Relaxed crystal structures

Ca3In2Br8 (C2/m), relaxed in r2SCAN+rVV10:
{"group": "C2/m", "cell": {"a": 15.843, "b": 8.438, "c": 7.337, "beta": 108.14}, "sites": [["Ca", "2a", 0, 0, 0], ["Ca", "4h", 0, 0.258, 0.5], ["In", "4i", 0.2697, 0, 0.839], ["Br", "4i", 0.1044, 0, 0.4034], ["Br", "4i", 0.3843, 0, 0.5523], ["Br", "8j", 0.1065, 0.2374, 0.898]]}

Ca3In2Cl8 (C2/m), relaxed in r2SCAN+rVV10:
{"group": "C2/m", "cell": {"a": 15.211, "b": 8.095, "c": 7.004, "beta": 108.57}, "sites": [["Ca", "2a", 0, 0, 0], ["Ca", "4h", 0, 0.2577, 0.5], ["In", "4i", 0.2768, 0, 0.8415], ["Cl", "4i", 0.1, 0, 0.403], ["Cl", "4i", 0.388, 0, 0.5511], ["Cl", "8j", 0.1037, 0.2341, 0.8959]]}

Ca3In2Br8 (R-3m), relaxed in r2SCAN+rVV10:
{"group": "R-3m", "cell": {"a": 8.424, "c": 22.862}, "sites": [["Ca", "9e", 0.5, 0, 0], ["In", "6c", 0, 0, 0.1644], ["Br", "6c", 0, 0, 0.4038], ["Br", "18h", 0.8266, 0.1734, 0.0706]]}
